Relaxed surfaces of TaGd2SnC2 (P63/mmc)

Miller indices refer to the conventional cell with roughly a = 3.4 Å, c = 21.1 Å. A slab's termination, or an adsorbate's site, needn't be the most stable one. Unless it was free, the lattice is the bulk crystal's, which may come from another functional.

A (10-10) slab (16 C, 16 Gd, 8 Sn and 8 Ta atoms), relaxed in r2SCAN with the first 24 atoms held:
48
Lattice="3.3881 0 0 0 21.5019 0 0 0 30.051" pbc="T T F"
C 1.694 1.22 12.58
C 1.694 9.531 12.58
Gd 1.694 13.411 12.58
Gd 1.694 18.842 12.58
Ta 0 0 13.558
Sn 0 5.375 13.558
Ta 0 10.751 13.558
Sn 0 16.126 13.558
Gd 1.694 2.66 14.536
Gd 1.694 8.091 14.536
C 1.694 11.971 14.536
C 1.694 20.282 14.536
C 0 1.22 15.515
C 0 9.531 15.515
Gd 0 13.411 15.515
Gd 0 18.842 15.515
Ta 1.694 0 16.493
Sn 1.694 5.375 16.493
Ta 1.694 10.751 16.493
Sn 1.694 16.126 16.493
Gd 0 2.66 17.471
Gd 0 8.091 17.471
C 0 11.971 17.471
C 0 20.282 17.471
Sn 0 5.371 7.719
Gd 1.694 2.41 8.55
Gd 1.694 8.337 8.552
C 0 1.216 9.734
C 0 9.534 9.735
Sn 1.694 5.373 10.294
Ta 1.694 0.096 10.896
Ta 1.694 10.654 10.896
Gd 0 2.801 11.579
Gd 0 7.95 11.579
C 0 11.912 11.625
C 0 20.341 11.626
C 1.694 1.161 18.426
C 1.694 9.59 18.425
Gd 1.694 13.552 18.472
Gd 1.694 18.701 18.472
Ta 0 10.847 19.155
Ta 0 21.405 19.155
Sn 0 16.124 19.757
C 1.694 11.967 20.317
C 1.694 20.285 20.316
Gd 0 13.161 21.501
Gd 0 19.088 21.499
Sn 1.694 16.122 22.332

A (0001) slab (4 C, 4 Gd, 2 Sn and 2 Ta atoms, net moment 0.2 μB), relaxed in r2SCAN with the first 5 atoms held:
12
Lattice="3.3881 0 0 -1.6941 2.9342 0 0 0 34.1668" pbc="T T F"
Gd 0 1.956 13.011
Sn 0 0 15.726
Gd 0 1.956 18.441
C 1.694 0.978 19.882
Ta 0 0 21.101
Gd 1.694 0.978 7.723
C 0 1.956 9.139
Ta 0 0 10.359
C 1.694 0.978 11.579
C 0 1.956 22.32
Gd 1.694 0.978 23.758
Sn 0 0 26.571

A (10-12) slab (16 C, 16 Gd, 8 Sn and 8 Ta atoms), relaxed in r2SCAN with the first 20 atoms held:
48
Lattice="3.3881 0 0 0 22.2883 0 0 0 29.0471" pbc="T T F"
Gd 1.694 0.764 11.922
C 0 21.405 12.486
Gd 1.694 11.651 12.865
Ta 0 8.827 13.108
Ta 1.694 19.971 13.108
Gd 1.694 6.003 13.351
C 0 18.536 13.731
Gd 1.694 16.889 14.295
C 1.694 9.746 14.373
Sn 1.694 2.868 14.524
Sn 0 14.012 14.524
C 0 7.135 14.674
Gd 0 22.28 14.752
C 1.694 20.632 15.316
Gd 0 10.878 15.696
Ta 1.694 8.054 15.939
Ta 0 19.198 15.939
Gd 0 5.23 16.182
C 1.694 17.764 16.561
Gd 0 16.117 17.126
Gd 1.694 7.992 7.691
Sn 1.694 4.312 8.639
Gd 0 1.276 8.866
C 0 8.742 9.11
C 1.694 22.103 9.693
Gd 0 6.665 10.423
Ta 0 20.742 10.542
Ta 1.694 9.435 10.556
C 1.694 19.342 10.912
Sn 0 3.609 11.323
Gd 0 17.68 11.388
C 0 10.41 11.589
C 1.694 7.842 11.838
Sn 1.694 14.708 11.848
Sn 0 2.173 17.199
C 0 9.038 17.209
C 1.694 6.471 17.458
Sn 1.694 13.272 17.724
Gd 1.694 21.489 17.659
C 0 19.826 18.135
Ta 0 7.446 18.492
Ta 1.694 18.427 18.505
Gd 1.694 10.216 18.625
C 0 17.066 19.354
C 1.694 8.138 19.937
Gd 1.694 15.605 20.182
Sn 0 12.569 20.408
Gd 0 8.888 21.357

A (10-11) slab (16 C, 16 Gd, 8 Sn and 8 Ta atoms, net moment 0.7 μB), relaxed in r2SCAN with the first 27 atoms held:
48
Lattice="3.3881 0 0 1.6941 21.7012 0 0 0 30.0337" pbc="T T F"
Gd 3.388 7.487 11.933
C 1.694 0.547 11.974
Sn 1.694 15.582 12.051
C 3.388 11.332 12.458
Ta 1.694 20.908 12.778
C 1.694 8.782 13.097
Sn 3.388 4.533 13.504
Gd 1.694 12.627 13.622
C 3.388 19.567 13.582
Gd 1.694 1.71 14.106
Ta 3.388 9.859 14.231
Gd 1.694 18.007 14.356
Gd 1.694 7.091 14.841
C 3.388 0.151 14.881
Sn 3.388 15.185 14.958
C 1.694 10.935 15.365
Ta 3.388 20.511 15.685
C 3.388 8.386 16.005
Sn 1.694 4.136 16.412
Gd 3.388 12.23 16.529
C 1.694 19.17 16.489
Gd 3.388 1.313 17.014
Ta 1.694 9.462 17.139
Gd 3.388 17.611 17.263
Gd 3.388 6.694 17.748
C 3.388 21.455 17.788
Sn 1.694 14.788 17.865
Sn 3.388 5.382 7.757
Gd 1.694 2.354 8.154
Gd 1.694 8.206 8.953
C 3.388 0.995 9.15
Ta 3.388 21.426 10.13
Sn 1.694 5.047 10.319
C 3.388 9.232 10.273
C 1.694 20.068 10.659
Gd 3.388 2.279 11.206
Gd 3.388 18.461 11.323
Ta 1.694 10.184 11.586
C 3.388 10.591 18.272
Ta 1.694 20.108 18.323
C 1.694 8.043 18.861
C 3.388 18.859 19.331
Gd 1.694 11.96 19.516
Ta 3.388 9.182 19.749
Gd 1.694 17.49 20.31
Sn 3.388 14.554 20.762
C 1.694 10.043 21.084
Gd 3.388 10.954 22.411

A (10-13) slab (16 C, 16 Gd, 8 Sn and 8 Ta atoms, net moment 0.4 μB), relaxed in r2SCAN with the first 21 atoms held:
48
Lattice="3.3881 0 0 1.6941 23.234 0 0 0 29.1628" pbc="T T F"
C 1.694 18.4 12.309
Sn 1.694 13.813 12.545
Gd 3.388 16.696 12.668
Gd 1.694 4.894 13.121
Ta 3.388 7.726 13.224
Gd 1.694 10.559 13.326
Gd 1.694 21.99 13.779
Sn 1.694 1.64 13.903
C 3.388 20.287 14.138
C 3.388 5.856 14.572
C 1.694 8.484 14.591
Ta 1.694 18.787 14.581
C 3.388 17.288 15.024
Sn 3.388 12.701 15.26
Gd 1.694 15.584 15.384
Gd 3.388 3.782 15.836
Ta 1.694 6.614 15.939
Gd 3.388 9.447 16.042
Gd 3.388 20.879 16.494
Sn 3.388 0.528 16.618
C 1.694 19.175 16.854
Gd 1.694 7.606 7.737
Gd 3.388 0.794 8.133
Sn 1.694 3.818 8.247
C 3.388 22.49 8.823
C 3.388 8.159 9.244
Ta 1.694 21.048 9.493
C 3.388 19.589 9.667
Gd 1.694 17.924 9.904
Gd 3.388 5.936 10.285
Sn 3.388 2.828 10.835
Ta 1.694 8.655 10.767
Gd 1.694 0.011 11.13
C 1.694 21.453 11.482
C 1.694 6.91 11.84
C 3.388 9.49 11.914
Ta 3.388 19.868 11.982
Ta 3.388 17.736 17.031
C 1.694 4.847 17.24
C 3.388 7.424 17.311
C 1.694 16.262 17.698
Gd 3.388 14.706 18.337
Ta 3.388 5.686 18.386
Sn 1.694 11.654 18.384
Gd 1.694 8.427 18.825
C 1.694 6.195 19.895
Sn 3.388 10.242 20.998
Gd 3.388 6.744 21.404

A (10-14) slab (16 C, 16 Gd, 8 Sn and 8 Ta atoms), relaxed in r2SCAN with the first 22 atoms held:
48
Lattice="3.3881 0 0 0 24.4966 0 0 0 25.9923" pbc="T T F"
Gd 1.694 3.821 11.292
Gd 0 22.146 11.266
C 1.694 20.413 11.434
Sn 1.694 0.501 11.708
Ta 0 6.625 11.708
Sn 1.694 12.749 11.708
Ta 0 18.873 11.708
C 1.694 17.334 11.982
Gd 1.694 9.429 12.125
Gd 0 15.601 12.151
C 0 4.617 12.841
C 1.694 7.227 13.151
Gd 1.694 20.74 13.842
Gd 0 2.415 13.868
C 0 19.007 14.01
Ta 1.694 5.219 14.284
Sn 0 11.343 14.284
Ta 1.694 17.467 14.284
Sn 0 23.592 14.284
C 0 15.928 14.558
Gd 0 8.023 14.7
Gd 1.694 14.195 14.726
C 0 7.457 8.143
Gd 1.694 23.359 8.47
Gd 0 5.261 8.585
C 0 21.729 8.892
Sn 0 1.749 9.154
Sn 0 13.989 9.203
Ta 1.694 7.863 9.28
Gd 0 10.792 9.356
C 0 18.76 9.424
Ta 1.694 20.211 9.391
Gd 1.694 17.031 9.509
C 1.694 5.976 10.227
C 0 8.668 10.708
C 1.694 3.177 15.284
C 0 5.868 15.766
Gd 0 19.309 16.483
Gd 1.694 1.052 16.637
Ta 0 16.13 16.602
C 1.694 17.581 16.568
Ta 0 3.982 16.712
Sn 1.694 10.095 16.839
Sn 1.694 22.352 16.789
C 1.694 14.612 17.1
Gd 1.694 6.583 17.407
Gd 0 12.982 17.522
C 1.694 4.387 17.85

A (10-15) slab (20 C, 20 Gd, 10 Sn and 10 Ta atoms, net moment 0.1 μB), relaxed in r2SCAN with the first 23 atoms held:
60
Lattice="3.3881 0 0 1.6941 26.0302 0 0 0 28.0658" pbc="T T F"
Sn 1.694 11.667 12.215
Gd 1.694 8.322 12.301
C 3.388 3.463 12.538
C 1.694 19.32 12.701
Gd 3.388 21.061 12.705
Ta 3.388 17.761 12.821
Gd 3.388 14.461 12.937
C 1.694 16.203 12.941
C 1.694 6.03 13.105
Gd 3.388 1.171 13.341
Sn 1.694 23.856 13.427
Ta 1.694 3.919 14.033
Sn 3.388 10.014 14.639
Gd 3.388 6.668 14.724
C 1.694 1.809 14.961
C 3.388 17.666 15.124
Gd 1.694 19.408 15.128
Ta 1.694 16.108 15.245
Gd 1.694 12.808 15.361
C 3.388 14.549 15.365
C 3.388 4.376 15.528
Gd 3.388 25.547 15.765
Sn 3.388 22.202 15.851
Gd 3.388 24.243 7.653
Gd 3.388 17.903 8.037
C 1.694 22.577 7.974
C 3.388 6.798 8.177
C 1.694 19.57 8.176
Ta 3.388 21.044 8.312
Sn 3.388 1.066 8.435
Gd 3.388 4.569 8.36
Ta 1.694 7.054 9.361
Gd 3.388 9.956 9.681
Sn 3.388 13.169 9.829
C 1.694 5.079 10.077
C 3.388 21.007 10.345
Gd 1.694 22.835 10.385
Gd 1.694 16.111 10.472
C 3.388 17.859 10.487
Ta 1.694 19.372 10.479
C 3.388 7.721 10.832
Sn 3.388 25.62 10.817
Gd 1.694 2.811 10.858
Ta 3.388 5.523 11.697
Ta 3.388 2.325 16.366
C 3.388 0.122 17.239
Gd 1.694 5.053 17.175
Sn 1.694 8.426 17.257
Ta 3.388 14.541 17.419
C 1.694 15.993 17.527
Gd 3.388 17.716 17.63
C 1.694 12.98 17.771
C 1.694 2.778 17.969
Gd 3.388 11.318 18.046
Sn 1.694 20.706 18.241
Gd 1.694 23.917 18.382
Ta 1.694 0.81 18.7
Sn 3.388 6.77 19.524
Gd 3.388 3.304 19.686
C 3.388 1.079 19.88

A (10-16) slab (20 C, 20 Gd, 10 Sn and 10 Ta atoms, net moment 0.2 μB), relaxed in r2SCAN with the first 26 atoms held:
60
Lattice="3.3881 0 0 0 27.7898 0 0 0 28.4327" pbc="T T F"
C 1.694 1.207 11.662
Gd 0 9.621 12.231
C 1.694 11.356 12.386
Ta 0 12.919 12.402
C 1.694 14.482 12.418
Ta 1.694 26.814 12.402
Gd 0 16.217 12.574
C 1.694 24.631 13.143
Gd 0 1.702 13.331
Sn 0 5.042 13.538
Sn 1.694 18.937 13.538
Gd 1.694 22.277 13.744
C 0 27.138 13.932
Gd 1.694 7.763 14.501
C 0 9.497 14.657
Ta 1.694 11.06 14.673
C 0 12.624 14.689
Ta 0 24.955 14.673
Gd 1.694 14.358 14.845
C 0 22.772 15.413
Gd 1.694 27.633 15.601
Sn 1.694 3.183 15.808
Sn 0 17.078 15.808
Gd 0 20.418 16.014
C 1.694 25.279 16.202
Gd 0 5.904 16.771
Gd 0 13.49 7.647
Gd 0 19.828 7.818
C 1.694 15.136 7.93
C 1.694 18.144 7.994
Ta 0 16.588 8.198
Sn 1.694 22.588 8.853
C 1.694 0.475 8.976
Gd 1.694 26.045 9.037
Gd 1.694 11.507 9.943
C 0 13.221 10.095
Ta 0 0.684 10.191
Ta 1.694 14.739 10.208
C 0 16.374 10.224
Gd 1.694 18.19 10.419
C 0 26.456 10.794
Gd 1.694 3.573 10.859
Sn 0 20.926 11.092
Sn 1.694 6.756 11.306
Gd 0 24.141 11.423
Ta 0 9.256 16.701
C 1.694 7.658 16.84
C 1.694 10.707 16.94
Ta 1.694 23.145 16.861
Gd 0 12.418 17.193
C 1.694 20.888 17.536
Gd 0 25.773 17.89
Sn 1.694 15.365 18.056
Sn 0 1.31 18.249
Gd 1.694 18.557 18.473
C 0 23.458 18.489
Ta 0 21.437 19.058
Gd 1.694 23.844 20.24
C 1.694 21.617 20.257
Sn 1.694 27.404 20.271

A (10-15) slab (20 C, 20 Gd, 10 Sn and 10 Ta atoms, net moment 0.7 μB), relaxed in r2SCAN with the first 37 atoms held:
60
Lattice="3.3881 0 0 1.6941 26.0302 0 0 0 31.9463" pbc="T T F"
C 3.388 6.771 12.374
C 1.694 22.628 12.538
Gd 3.388 24.369 12.542
Ta 3.388 21.069 12.658
Gd 3.388 17.769 12.774
C 1.694 19.51 12.778
C 1.694 9.337 12.941
Gd 3.388 4.478 13.178
Sn 3.388 1.133 13.264
Ta 1.694 7.227 13.87
Sn 3.388 13.321 14.476
Gd 3.388 9.976 14.561
C 1.694 5.117 14.798
C 3.388 20.974 14.961
Gd 1.694 22.715 14.965
Ta 1.694 19.415 15.082
Gd 1.694 16.115 15.198
C 3.388 17.856 15.202
C 3.388 7.683 15.365
Gd 1.694 2.824 15.602
Sn 3.388 25.509 15.688
Ta 3.388 5.573 16.294
Sn 1.694 11.667 16.9
Gd 1.694 8.322 16.985
C 3.388 3.463 17.222
C 1.694 19.32 17.385
Gd 3.388 21.061 17.389
Ta 3.388 17.761 17.505
Gd 3.388 14.461 17.622
C 1.694 16.203 17.626
C 1.694 6.03 17.789
Gd 3.388 1.171 18.026
Sn 1.694 23.856 18.111
Ta 1.694 3.919 18.717
Sn 3.388 10.014 19.323
Gd 3.388 6.668 19.409
C 1.694 1.809 19.646
Gd 1.694 1.57 7.501
C 1.694 25.933 7.813
Gd 3.388 21.258 7.859
C 1.694 22.923 8.001
Ta 3.388 24.391 8.147
Sn 3.388 4.469 8.235
Gd 3.388 8.272 8.493
C 1.694 8.515 10.077
Gd 3.388 0.135 10.229
C 3.388 24.34 10.183
Gd 1.694 19.468 10.311
C 3.388 21.186 10.321
Ta 1.694 22.706 10.308
Sn 1.694 2.929 10.622
Gd 1.694 6.117 10.641
Ta 3.388 8.7 11.666
C 3.388 4.391 20.202
Ta 3.388 2.454 20.911
Sn 1.694 8.379 21.839
Gd 1.694 5.041 21.898
C 1.694 2.643 22.495
Gd 3.388 2.884 24.073
Sn 3.388 6.802 24.097

A (1 0 -1 10) slab (24 C, 24 Gd, 12 Sn and 12 Ta atoms, net moment 0.4 μB), relaxed in r2SCAN with the first 41 atoms held:
72
Lattice="3.3881 0 0 0 36.3769 0 0 0 30.0779" pbc="T T F"
Ta 0 7.976 12.148
Ta 1.694 26.164 12.148
Gd 1.694 21.436 12.315
C 1.694 23.866 12.321
C 1.694 9.486 12.554
Gd 1.694 2.459 12.893
Sn 0 15.887 13.016
Sn 1.694 34.075 13.016
Gd 0 11.126 13.138
C 0 4.099 13.477
C 0 26.097 13.71
Gd 0 28.526 13.716
Ta 1.694 5.609 13.883
Ta 0 23.798 13.883
Gd 0 19.07 14.049
C 0 21.499 14.055
C 0 7.119 14.288
Gd 0 0.092 14.627
Sn 1.694 13.52 14.75
Sn 0 31.709 14.75
Gd 1.694 8.76 14.872
C 1.694 1.733 15.211
C 1.694 23.73 15.445
Gd 1.694 26.159 15.45
Ta 0 3.243 15.617
Ta 1.694 21.431 15.617
Gd 1.694 16.703 15.784
C 1.694 19.132 15.789
C 1.694 4.752 16.023
Gd 1.694 34.102 16.362
Sn 0 11.153 16.484
Sn 1.694 29.342 16.484
Gd 0 6.393 16.607
C 0 35.743 16.946
C 0 21.363 17.179
Gd 0 23.792 17.185
Ta 1.694 0.876 17.351
Ta 0 19.064 17.351
Gd 0 14.336 17.518
C 0 16.765 17.524
C 0 2.386 17.757
Gd 0 9.74 7.68
C 1.694 11.266 8.367
Ta 0 12.594 8.995
C 1.694 14.168 9.202
Gd 1.694 7.25 9.394
Gd 0 15.835 9.455
Sn 0 20.639 9.499
C 0 8.856 9.981
Ta 1.694 10.293 10.477
Gd 0 23.973 10.529
C 0 11.864 10.896
C 0 26.181 10.941
Sn 1.694 18.34 11.062
Gd 0 4.846 11.167
Gd 1.694 13.555 11.545
C 1.694 6.474 11.726
Sn 1.694 8.944 18.235
Sn 0 27.211 18.217
Gd 1.694 3.926 18.348
Gd 1.694 21.412 18.899
Ta 1.694 16.782 19.029
C 1.694 18.991 18.953
C 1.694 14.394 19.098
Gd 1.694 11.928 19.441
Sn 1.694 24.606 20.083
Ta 0 14.557 20.697
C 0 16.657 20.661
Gd 0 19.066 20.727
Sn 0 22.483 21.589
C 1.694 14.394 21.893
Gd 1.694 16.547 22.466

A (10-16) slab (20 C, 20 Gd, 10 Sn and 10 Ta atoms), relaxed in r2SCAN with the first 18 atoms held:
60
Lattice="3.3881 0 0 0 27.7898 0 0 0 26.7314" pbc="T T F"
C 0 6.135 11.836
Gd 1.694 10.996 12.024
Sn 0 0.442 12.231
Sn 1.694 14.336 12.231
Gd 0 3.782 12.437
C 1.694 8.643 12.625
Gd 0 17.057 13.194
C 1.694 18.791 13.35
Ta 1.694 6.46 13.366
Ta 0 20.354 13.366
C 1.694 21.918 13.382
Gd 0 23.652 13.538
C 1.694 4.277 14.106
Gd 0 9.138 14.294
Sn 0 12.478 14.501
Sn 1.694 26.372 14.501
Gd 1.694 1.923 14.707
C 0 6.784 14.895
Sn 0 4.205 7.582
Gd 0 7.513 7.849
C 1.694 11.746 8.156
Gd 0 20.904 8.615
Gd 0 27.255 8.76
C 1.694 22.557 8.894
C 1.694 25.576 8.948
Ta 1.694 10.066 9.145
Gd 0 12.871 9.144
Ta 0 24.01 9.157
C 1.694 7.86 9.516
Sn 1.694 2.277 9.713
Sn 0 16.093 10.004
Gd 1.694 5.567 10.151
C 0 10.455 10.39
Gd 1.694 18.914 10.886
Ta 0 8.222 11.14
C 0 20.654 11.051
Ta 1.694 22.158 11.177
C 0 23.794 11.178
Gd 1.694 25.608 11.375
Gd 1.694 15.101 15.356
Ta 0 4.697 15.591
C 0 16.915 15.554
Ta 1.694 18.551 15.555
C 0 20.055 15.68
Gd 1.694 21.795 15.846
C 0 2.464 16.342
Gd 1.694 7.352 16.581
Sn 0 24.616 16.728
Sn 1.694 10.642 17.018
C 1.694 5.059 17.215
Gd 0 0.048 17.587
Ta 1.694 2.853 17.586
Ta 0 16.699 17.575
C 1.694 15.133 17.783
C 1.694 18.152 17.837
Gd 0 13.454 17.971
Gd 0 19.805 18.116
C 1.694 1.173 18.576
Gd 0 5.406 18.882
Sn 0 8.714 19.15
